Relaxed point defects in AgO (P21/c)

Each is one defect in a periodic cell, named by the atoms that it adds and removes. Nearby atoms may have rearranged, and its site needn't be the most stable one. Unless it was free, the lattice is the bulk crystal's, which may come from another functional.

One Ag vacancy (Ag31O32, charge -3), loosely relaxed in r2SCAN:
63
Lattice="4.1633 -7.0575 5.2931 4.1633 7.0575 5.2931 -3.268 0 10.5771" pbc="T T T"
O 0.544 0.547 3.826
O 3.019 -4.627 3.99
O 2.841 -1.198 4.09
O 2.929 2.339 4.093
Ag 1.261 -1.814 5.235
Ag -1.612 0.019 5.284
Ag 4.116 0.022 5.304
Ag 1.33 1.769 5.307
Ag 4.148 3.608 5.276
O -0.296 1.196 6.473
O 1.98 -0.631 6.727
O 2.209 -4.025 6.823
O 2.068 3.001 6.809
Ag 0.518 -3.59 7.877
Ag 3.349 -1.776 7.939
Ag 0.453 -0.017 7.929
Ag 6.183 -0.008 7.946
Ag 3.336 1.704 7.933
Ag 3.314 5.312 7.905
Ag 3.483 -5.21 7.992
Ag 0.453 3.514 7.963
O 4.498 0.333 8.997
O 4.684 4.091 9.027
O 4.713 -2.975 9.127
O -1.125 0.556 9.081
O 1.217 -4.781 9.393
O 1.251 -1.2 9.394
O 1.188 2.28 9.414
O 6.936 -1.046 9.497
Ag 2.564 -3.604 10.545
Ag -0.353 -1.767 10.533
Ag 2.595 0.005 10.547
Ag 2.637 3.347 10.549
Ag 5.4 -1.762 10.599
Ag -0.416 1.753 10.583
Ag 6.369 1.157 10.724
O 3.885 4.631 11.693
O 3.843 -2.4 11.752
O -1.941 1.278 11.819
O 3.647 1.186 11.907
O 0.434 -4.062 12.004
O 0.385 -0.56 12.014
O 0.381 2.972 12.024
O 6.062 -0.521 12.096
Ag 1.717 -5.3 13.222
Ag -1.15 -3.504 13.161
Ag 1.717 -1.758 13.205
Ag -1.186 0.008 13.189
Ag 1.705 1.771 13.203
Ag -1.151 3.545 13.225
Ag 4.495 -0.007 13.285
Ag 1.717 5.312 13.291
O 3.092 4.063 14.343
O 3.046 -2.934 14.422
O 2.962 0.531 14.488
O 5.385 -1.178 14.726
Ag 0.915 -3.441 15.845
Ag 3.831 -1.748 15.913
Ag 3.787 1.762 15.882
O 2.19 1.215 17.045
O 2.228 4.743 16.99
O 2.235 -2.308 17.058
O 4.57 -0.54 17.4

One Ag vacancy (Ag31O32, charge -2, atomic moments summing to 1 μB), loosely relaxed in r2SCAN:
63
Lattice="4.1633 -7.0575 5.2931 4.1633 7.0575 5.2931 -3.268 0 10.5771" pbc="T T T"
O 0.566 0.56 3.837
O 3.03 -4.655 3.992
O 2.842 -1.209 4.089
O 2.91 2.358 4.109
Ag 1.265 -1.821 5.239
Ag -1.612 0.017 5.278
Ag 4.12 0.011 5.292
Ag 1.329 1.766 5.314
O -0.293 1.191 6.471
O 1.987 -0.631 6.725
O 2.203 -4.048 6.814
O 2.07 2.994 6.799
Ag 3.342 -1.787 7.935
Ag 0.463 -0.016 7.925
Ag 6.17 -0.017 7.927
Ag 3.341 1.712 7.93
Ag 3.323 5.335 7.905
Ag 3.495 -5.205 7.999
Ag 0.462 3.512 7.957
O 4.49 0.327 8.982
O 4.673 4.085 9.038
O 4.708 -2.969 9.13
O -1.105 0.56 9.081
O 1.219 -4.777 9.4
O 1.243 -1.19 9.397
O 1.196 2.287 9.411
O 6.919 -1.012 9.504
Ag -0.353 -1.769 10.54
Ag 2.585 0.014 10.549
Ag 2.556 -3.602 10.561
Ag 5.392 -1.752 10.595
Ag -0.403 1.752 10.588
Ag 2.631 3.358 10.559
Ag 6.339 1.167 10.723
O 3.89 4.626 11.699
O 3.845 -2.398 11.755
O -1.925 1.273 11.824
O 3.645 1.198 11.898
O 0.413 -4.076 12.019
O 0.391 -0.572 12.016
O 0.379 2.975 12.033
O 6.054 -0.504 12.087
Ag 1.724 -5.305 13.222
Ag -1.165 -3.52 13.181
Ag 1.721 -1.766 13.209
Ag -1.174 0.005 13.192
Ag 1.7 1.775 13.2
Ag -1.158 3.549 13.223
Ag 4.68 3.462 13.174
Ag 4.487 0.012 13.275
Ag 1.711 5.31 13.288
O 3.092 4.072 14.344
O 3.062 -2.937 14.417
O 2.961 0.541 14.479
O 5.376 -1.162 14.71
Ag 0.921 -3.456 15.851
Ag 3.836 -1.752 15.904
Ag 3.783 1.763 15.879
Ag 0.896 3.604 15.852
O 2.24 -2.314 17.049
O 2.186 1.206 17.029
O 2.239 4.726 17.009
O 4.565 -0.55 17.394

One O vacancy (Ag32O31, charge -1, atomic moments summing to 1 μB), loosely relaxed in r2SCAN:
63
Lattice="4.1633 -7.0575 5.2931 4.1633 7.0575 5.2931 -3.268 0 10.5771" pbc="T T T"
O 0.441 0.67 3.741
O 2.844 -4.756 4.093
O 2.845 -1.176 4.159
O 2.81 2.36 4.152
Ag 1.279 -1.755 5.297
Ag 4.167 -0.049 5.316
Ag 1.22 1.77 5.279
Ag 4.141 3.546 5.31
O -0.353 1.179 6.447
O 2.019 -4.065 6.73
O 1.989 -0.543 6.785
O 2.007 2.918 6.772
Ag 3.388 -5.23 7.815
Ag 3.376 -1.69 7.935
Ag 0.389 -0.004 7.945
Ag 0.454 3.529 7.932
Ag 6.236 -3.526 7.962
Ag 3.328 1.729 7.961
Ag 3.387 5.339 7.986
O 4.714 -2.857 9.123
O -1.282 0.452 9.098
O 4.706 0.563 9.102
O 4.7 4.108 9.115
O 1.223 -4.685 9.422
O 1.196 -1.181 9.401
O 1.181 2.339 9.393
O 7.109 -1.077 9.494
Ag 2.562 -3.489 10.575
Ag -0.361 -1.79 10.558
Ag 5.511 -1.707 10.61
Ag 2.498 0.037 10.587
Ag 5.435 1.769 10.567
Ag 2.499 3.487 10.572
Ag 2.517 7.017 10.586
Ag -0.527 1.646 10.654
Ag -3.074 0.169 10.821
O 3.911 -2.315 11.738
O 3.866 1.195 11.742
O 3.837 4.683 11.726
O 0.386 -4.094 12.05
O 0.388 -0.563 11.985
O 6.245 -0.53 12.101
O 0.324 2.883 12.104
Ag -1.251 0.105 13.07
Ag 1.697 -5.306 13.198
Ag -1.177 -3.515 13.221
Ag 1.662 -1.741 13.226
Ag 4.619 0.008 13.223
Ag 4.615 3.523 13.215
Ag 1.671 1.722 13.251
Ag 1.694 5.251 13.256
O 3.025 -2.939 14.356
O 3.047 0.57 14.382
O 3.045 4.059 14.389
O 5.343 -1.192 14.703
Ag 1.021 -3.737 15.85
Ag 3.779 -1.792 15.861
Ag 3.806 1.759 15.867
O 2.213 -2.402 17.024
O 2.243 1.13 17.029
O 2.218 4.733 17.031
O 4.554 -0.624 17.348
Ag 3.029 -0.001 18.539

One interstitial Ag atom (Ag33O32, charge +1), loosely relaxed in r2SCAN:
65
Lattice="4.1633 -7.0575 5.2931 4.1633 7.0575 5.2931 -3.268 0 10.5771" pbc="T T T"
Ag 2.066 -3.51 2.659
Ag 2.051 0.014 2.665
O 0.502 0.585 3.833
O 2.848 -4.7 4.112
O 2.798 -1.157 4.14
O 2.787 2.425 4.183
Ag 4.145 -7.036 5.308
Ag 1.195 -1.752 5.26
Ag 4.145 0.011 5.311
Ag 1.214 1.795 5.308
Ag 4.032 3.664 5.383
O -0.366 1.228 6.463
O 1.927 -0.565 6.713
O 1.949 3.019 6.745
O 2.045 -4.056 6.838
Ag 3.34 -2.069 7.483
Ag 3.444 1.99 7.835
Ag 0.363 -0.006 7.905
Ag 6.244 0.021 7.949
Ag 3.319 5.316 7.948
Ag 3.33 -5.29 7.993
Ag 6.227 -3.511 7.955
O 4.642 -2.935 9.077
O -1.148 0.599 9.13
O 4.715 0.738 9.099
O 4.635 4.09 9.095
O 1.084 -1.252 9.337
O 1.2 -4.661 9.45
O 6.971 -1.154 9.434
Ag 2.945 -0.344 9.409
O 1.19 2.363 9.413
Ag 2.511 -7.038 10.595
Ag 2.518 -3.482 10.602
Ag -0.446 -1.803 10.554
Ag 5.392 -1.748 10.59
Ag -0.37 1.786 10.603
Ag 5.472 1.839 10.632
Ag 2.499 3.523 10.584
Ag 2.089 0.377 11.743
O 3.819 4.694 11.74
O 3.826 -2.321 11.776
O -1.946 1.192 11.76
O 3.944 1.29 11.849
O 0.388 -4.054 12.09
O 0.312 -0.696 12.08
O 6.172 -0.556 12.061
O 0.382 2.964 12.122
Ag 1.704 -5.281 13.238
Ag 4.589 -3.509 13.241
Ag 4.588 3.543 13.241
Ag 1.684 5.311 13.207
Ag 1.584 -1.937 13.345
Ag 4.658 0.044 13.284
Ag 1.663 2.06 13.703
O 3.067 -2.974 14.444
O 2.974 4.082 14.357
O 3.092 0.597 14.477
O 5.386 -1.189 14.729
Ag 0.999 -3.624 15.796
Ag 3.808 -1.758 15.885
Ag 3.825 1.786 15.929
O 2.236 -2.388 17.01
O 2.225 1.188 17.05
O 2.179 4.738 17.075
O 4.524 -0.555 17.362

One interstitial O atom (Ag32O33, charge +2), loosely relaxed in r2SCAN:
65
Lattice="4.1633 -7.0575 5.2931 4.1633 7.0575 5.2931 -3.268 0 10.5771" pbc="T T T"
Ag 2.107 -0.032 2.711
O 0.497 0.543 3.883
O 2.854 -4.623 4.122
O 2.832 2.339 4.099
O 2.901 -1.231 4.189
Ag 1.285 -1.771 5.312
Ag -1.615 0.009 5.332
Ag 1.277 1.775 5.299
O -0.286 1.207 6.478
O 4.552 -5.004 6.597
O 2.054 2.98 6.746
O 1.982 -4.133 6.833
O 2.028 -0.577 6.785
Ag 0.428 -3.506 7.943
Ag 3.35 -1.758 7.947
Ag 0.467 0.011 7.933
Ag 3.361 1.793 7.931
Ag 0.503 3.555 7.926
Ag 3.355 5.291 7.894
Ag 3.163 -5.37 8.16
O 4.672 -2.952 9.085
O -1.087 0.629 9.078
O 4.705 0.629 9.079
O 4.689 4.139 9.093
O 6.913 -1.263 9.292
O 1.258 -4.662 9.418
O 1.22 -1.164 9.415
O 1.286 2.373 9.391
Ag -0.287 1.797 10.543
Ag 2.532 -3.463 10.633
Ag -0.348 -1.756 10.586
Ag 5.411 -1.762 10.552
Ag 2.543 0.002 10.565
Ag 5.46 1.793 10.58
Ag 2.569 3.572 10.561
O -1.935 1.001 11.586
O 3.876 1.165 11.71
O 3.884 -2.311 11.776
O 3.855 4.742 11.755
O 0.379 -4.093 12.041
O 6.203 -0.583 12.01
O 0.408 -0.585 12.087
O 0.419 2.956 12.065
Ag 1.729 -5.261 13.196
Ag -1.19 -3.507 13.203
Ag 1.793 -1.737 13.203
Ag 4.646 0.003 13.191
Ag 1.747 1.776 13.223
Ag 1.722 5.286 13.183
O 3.106 -2.925 14.385
O 3.094 0.591 14.366
O 3.043 4.135 14.398
O 5.43 -1.15 14.683
Ag 0.982 6.824 15.597
Ag 0.904 -3.32 15.761
Ag 3.853 -1.724 15.847
Ag 0.92 3.493 15.844
Ag 0.921 0.015 15.895
Ag 3.828 1.777 15.85
O 2.281 -2.262 17.01
O 2.239 1.245 17.002
O 2.218 4.722 17.017
O 4.577 -0.537 17.326
Ag 3.013 -3.479 18.51
Ag 2.972 0.029 18.463

Ag in place of one O atom (Ag33O31, charge +1), loosely relaxed in r2SCAN:
64
Lattice="4.1633 -7.0575 5.2931 4.1633 7.0575 5.2931 -3.268 0 10.5771" pbc="T T T"
O 0.536 0.539 3.762
O 2.857 2.325 4.07
O 2.817 -4.67 4.16
O 2.94 -1.347 4.243
Ag 4.061 -3.301 5.185
Ag 1.281 1.74 5.238
Ag 1.273 -1.778 5.32
Ag 4.167 -0.039 5.344
O -0.278 1.167 6.437
Ag 4.888 -5.43 6.517
O 2.063 2.949 6.676
O 2.032 -0.601 6.793
O 1.976 -4.143 6.854
Ag 0.465 -0.001 7.934
Ag 6.21 0.003 7.95
Ag 3.374 1.774 7.898
Ag 0.541 3.511 7.904
Ag 3.365 5.362 7.927
Ag 3.335 -1.8 7.976
Ag 6.208 3.544 7.957
Ag 3.007 -5.42 8.307
O 4.685 -2.964 9.115
O -1.117 0.624 9.087
O 4.668 0.601 9.133
O 4.658 4.148 9.111
O 1.42 2.301 9.288
O 1.222 -1.193 9.397
O 6.928 -1.238 9.377
O 1.129 -4.618 9.476
Ag 2.586 3.515 10.536
Ag 2.496 -3.469 10.642
Ag -0.321 -1.81 10.577
Ag 5.416 -1.761 10.592
Ag 2.544 -0.014 10.569
Ag -0.265 1.773 10.568
Ag 5.429 1.76 10.625
Ag 2.526 7.02 10.65
O 3.825 4.727 11.748
O 3.878 -2.341 11.781
O 3.842 1.158 11.766
O 0.505 -0.628 12.019
O 0.33 -4.108 12.082
O 6.162 -0.572 12.063
O 0.446 3.01 12.055
Ag 1.694 5.233 13.055
Ag 1.713 -5.231 13.224
Ag 1.789 -1.807 13.231
Ag -1.085 -0.053 13.203
Ag 4.591 -0.021 13.24
Ag 1.71 1.743 13.221
Ag 4.554 3.548 13.236
O 3.132 -3.011 14.382
O 3.029 0.569 14.409
O 2.991 4.128 14.375
O 5.379 -1.186 14.719
Ag 1.31 6.634 15.456
Ag 3.794 -1.77 15.848
Ag 0.913 3.491 15.845
Ag 3.741 1.768 15.9
O 2.204 -2.313 17.014
O 2.22 4.713 17.023
O 2.162 1.203 17.074
O 4.49 -0.557 17.323
Ag 3.019 -3.467 18.519

O in place of one Ag atom (Ag31O33, charge +1), loosely relaxed in r2SCAN:
64
Lattice="4.1633 -7.0575 5.2931 4.1633 7.0575 5.2931 -3.268 0 10.5771" pbc="T T T"
Ag 2.067 0.024 2.677
O 0.501 0.598 3.843
O 2.875 -4.71 4.125
O 2.799 -1.215 4.146
O 2.846 2.359 4.168
Ag 4.179 -3.539 5.324
Ag 1.207 -1.756 5.308
Ag 1.262 1.784 5.32
O -0.328 1.211 6.471
O 2.017 -4.101 6.747
O 1.978 -0.582 6.781
O 2.008 2.974 6.808
Ag 3.39 -5.319 7.843
Ag 0.464 -3.542 7.938
Ag 3.375 5.309 7.9
Ag 6.215 -3.546 7.965
Ag 3.307 -1.77 7.958
Ag 0.445 0.045 7.957
Ag 3.343 1.778 7.964
O 4.627 -2.954 9.139
O -1.113 0.605 9.111
O 4.716 0.579 9.059
O 4.672 4.108 9.103
O 6.861 -1.258 9.272
O 1.267 -4.716 9.405
O 1.186 -1.132 9.438
O 1.161 2.317 9.429
Ag 2.531 -7.003 10.52
Ag 2.532 -3.525 10.612
Ag 5.378 -1.776 10.642
Ag -0.373 -1.737 10.616
Ag 2.523 0.055 10.569
Ag -0.412 1.765 10.627
Ag 5.462 1.754 10.558
Ag 2.504 3.486 10.566
O 3.887 1.182 11.722
O 3.808 -2.33 11.813
O 3.751 4.706 11.785
O -1.93 1.267 11.856
O 0.405 -4.104 12.07
O 0.376 -0.562 12.094
O 6.166 -0.589 12.081
O 0.37 2.97 12.084
Ag 4.611 0.009 13.216
Ag 1.701 1.763 13.215
Ag 1.888 5.328 13.154
Ag 1.716 -5.271 13.281
Ag -1.152 -3.523 13.257
Ag 4.584 -3.534 13.267
Ag 1.689 -1.762 13.263
O 3.008 -2.958 14.432
O 3.065 0.615 14.369
O 3.063 4.124 14.41
O 5.367 -1.179 14.678
O 0.737 5.85 14.917
Ag 0.888 -0.025 15.849
Ag 3.828 1.793 15.846
Ag 3.812 -1.759 15.876
Ag 0.953 3.444 15.939
O 2.207 1.248 16.954
O 2.228 -2.333 17.065
O 2.254 4.66 17.08
O 4.648 -0.566 17.311
Ag 3.014 0.074 18.418

O in place of one Ag atom (Ag31O33, charge +3), loosely relaxed in r2SCAN:
64
Lattice="4.1633 -7.0575 5.2931 4.1633 7.0575 5.2931 -3.268 0 10.5771" pbc="T T T"
O 1.726 0.411 2.483
Ag 2.115 3.551 2.691
O 0.711 0.711 3.467
O 2.697 -4.803 4.116
O 3.011 2.506 4.179
O 3.301 -1.753 4.377
Ag 1.393 -1.803 5.224
Ag 1.363 1.812 5.181
Ag 4.077 -3.673 5.276
Ag 4.126 6.876 5.35
O -0.26 1.15 6.267
O 1.879 -4.072 6.724
O 2.156 -0.562 6.655
O 1.926 3.023 6.748
Ag 3.293 -5.178 7.822
Ag 0.548 0.043 7.791
Ag 3.368 -1.844 7.899
Ag 3.264 1.911 7.913
Ag 3.317 5.272 7.947
Ag 6.062 -0.005 8.018
O 4.718 4.131 9.045
O 4.66 -3.006 9.147
O -1.013 0.575 9.064
O 1.421 -1.147 9.217
O 4.35 0.578 9.18
O 1.057 -4.706 9.367
O 1.211 2.416 9.437
O 6.851 -1.193 9.47
Ag -0.132 -1.687 10.513
Ag 2.64 -0.019 10.479
Ag 2.46 -3.656 10.568
Ag -0.323 1.739 10.612
Ag 5.258 1.774 10.604
Ag 2.486 3.704 10.554
Ag 2.498 7.009 10.573
Ag 5.334 -1.817 10.657
O -1.703 -2.246 11.723
O 1.05 -0.478 11.739
O 3.856 4.868 11.683
O 3.718 -2.428 11.771
O -1.95 1.017 11.802
O 3.703 1.162 11.823
O 0.418 -4.175 12.077
O 6.074 -0.627 12.143
O 0.388 2.982 12.069
Ag 1.723 -5.394 13.236
Ag -1.138 -3.513 13.196
Ag 4.519 -3.547 13.247
Ag 4.504 3.598 13.188
Ag 1.68 5.439 13.24
Ag 1.729 -1.711 13.262
Ag 4.513 -0.019 13.312
Ag 1.63 1.761 13.271
O 3.029 4.267 14.398
O 2.957 -2.996 14.452
O 2.914 0.572 14.465
O 5.26 -1.199 14.79
Ag 3.678 -1.794 15.94
Ag 0.952 -0.137 15.923
Ag 3.713 1.757 15.912
Ag 1.062 3.681 15.897
O 2.093 -2.472 17.07
O 2.101 1.211 17.099
O 4.373 -0.565 17.422

O in place of one Ag atom (Ag31O33, charge -1), loosely relaxed in r2SCAN:
64
Lattice="4.1633 -7.0575 5.2931 4.1633 7.0575 5.2931 -3.268 0 10.5771" pbc="T T T"
Ag 2.072 0.007 2.642
O 0.517 0.572 3.829
O 2.85 -4.742 4.112
O 2.833 -1.201 4.115
O 2.836 2.358 4.146
Ag 1.257 -1.773 5.281
Ag 4.151 0.01 5.279
Ag 1.26 1.778 5.3
O -0.308 1.189 6.469
O 2.052 -4.13 6.743
O 2.01 -0.58 6.757
O 1.988 2.984 6.783
Ag 3.401 -5.358 7.836
Ag 0.493 -3.546 7.931
Ag 6.219 -3.547 7.949
Ag 3.318 -1.794 7.924
Ag 0.474 0.024 7.944
Ag 3.335 1.81 7.949
Ag 3.4 5.331 7.874
O 4.642 -2.947 9.12
O -1.074 0.577 9.113
O 4.649 0.581 9.09
O 4.686 4.106 9.081
O 6.867 -1.272 9.323
O 1.247 -4.746 9.412
O 1.216 -1.152 9.425
O 1.188 2.325 9.426
Ag 2.535 -3.552 10.595
Ag -0.358 -1.755 10.588
Ag 5.351 -1.747 10.641
Ag 2.528 0.036 10.598
Ag 5.454 1.739 10.571
Ag -0.384 1.751 10.619
Ag 2.505 3.537 10.584
Ag 2.536 7.053 10.565
O 3.777 -2.341 11.824
O -1.922 1.246 11.82
O 3.884 1.187 11.753
O 3.853 4.696 11.755
O 0.423 -4.126 12.083
O 0.376 -0.559 12.063
O 6.152 -0.57 12.098
O 0.375 2.966 12.072
Ag -1.147 -3.54 13.235
Ag 1.69 -1.767 13.247
Ag 4.608 0.006 13.241
Ag 1.73 1.809 13.22
Ag 1.843 5.46 13.216
Ag 1.703 -5.332 13.299
Ag 4.577 -3.543 13.259
O 3.006 -2.989 14.429
O 3.045 0.61 14.387
O 3.097 4.12 14.38
O 5.349 -1.19 14.701
O 0.64 6.19 15.108
Ag 0.929 -3.606 15.888
Ag 3.775 -1.768 15.88
Ag 3.812 1.786 15.865
Ag 0.946 3.48 15.898
O 2.197 1.262 16.992
O 2.2 -2.344 17.061
O 2.279 4.667 17.062
O 4.538 -0.551 17.305
Ag 2.937 0.04 18.458
